Relaxed structures: P42/mnm NiF2(100) on Pm-3m SrTiO3(110)

3 cells of NiF2(100) on 2 of SrTiO3(110), with [01-1] along [1-10]; the film is strained by +4.2% and −2.4% in the plane and −0.2% along its normal. The learned potential PET-MAD placed the film on the substrate, for up to three pairs of terminations. DFT then relaxed up to 6 Å on each side of the interface, with the rest of the substrate held and the rest of the film rigid, and the same atoms of each slab alone.

The strained slab of P42/mnm NiF2(100) alone (48 F and 24 Ni atoms), relaxed in r2SCAN+rVV10:
72
Lattice="0 5.5182 0 -7.804 0 0 0 0 32" pbc="T T F"
F -1.094 1.617 7.022
F -6.298 3.459 7.025
F -3.696 5.296 7.021
Ni -2.002 0.141 7.928
Ni -7.203 1.979 7.928
Ni -4.601 3.819 7.928
F -0.132 0.254 8.776
F -5.332 2.092 8.774
F -2.73 3.933 8.774
F -2.749 1.198 9.388
F -0.148 3.038 9.386
F -5.35 4.879 9.386
Ni -4.581 1.031 10.242
Ni -1.979 2.869 10.24
Ni -7.181 4.708 10.241
F -6.403 0.846 11.116
F -3.802 2.689 11.113
F -1.2 4.526 11.114
F -1.2 1.766 11.668
F -6.402 3.604 11.668
F -3.802 5.445 11.669
Ni -1.986 0.118 12.542
Ni -7.189 1.958 12.542
Ni -4.588 3.797 12.542
F -0.175 0.316 13.442
F -5.378 2.155 13.442
F -2.777 3.994 13.442
F -2.776 1.234 13.948
F -0.175 3.073 13.948
F -5.377 4.912 13.948
Ni -4.588 1.038 14.847
Ni -1.987 2.878 14.847
Ni -7.189 4.717 14.847
F -6.399 0.842 15.747
F -3.798 2.682 15.747
F -1.197 4.521 15.747
F -1.198 1.763 16.253
F -6.401 3.602 16.253
F -3.799 5.441 16.253
Ni -1.986 0.118 17.152
Ni -7.189 1.958 17.152
Ni -4.588 3.797 17.152
F -0.175 0.316 18.052
F -5.378 2.155 18.052
F -2.777 3.994 18.052
F -2.776 1.234 18.558
F -0.175 3.073 18.558
F -5.377 4.912 18.558
Ni -4.588 1.038 19.456
Ni -1.987 2.878 19.456
Ni -7.189 4.717 19.456
F -6.404 0.847 20.333
F -3.803 2.687 20.333
F -1.202 4.526 20.333
F -1.207 1.775 20.868
F -6.41 3.615 20.868
F -3.808 5.454 20.868
Ni -1.986 0.119 21.739
Ni -7.189 1.958 21.739
Ni -4.588 3.798 21.739
F -0.151 0.286 22.602
F -5.354 2.125 22.602
F -2.752 3.964 22.602
F -2.719 1.152 23.222
F -0.117 2.991 23.222
F -5.32 4.831 23.222
Ni -4.629 1.097 24.07
Ni -2.027 2.937 24.07
Ni -7.23 4.776 24.07
F -6.269 0.66 25.005
F -3.668 2.5 25.005
F -1.067 4.339 25.005
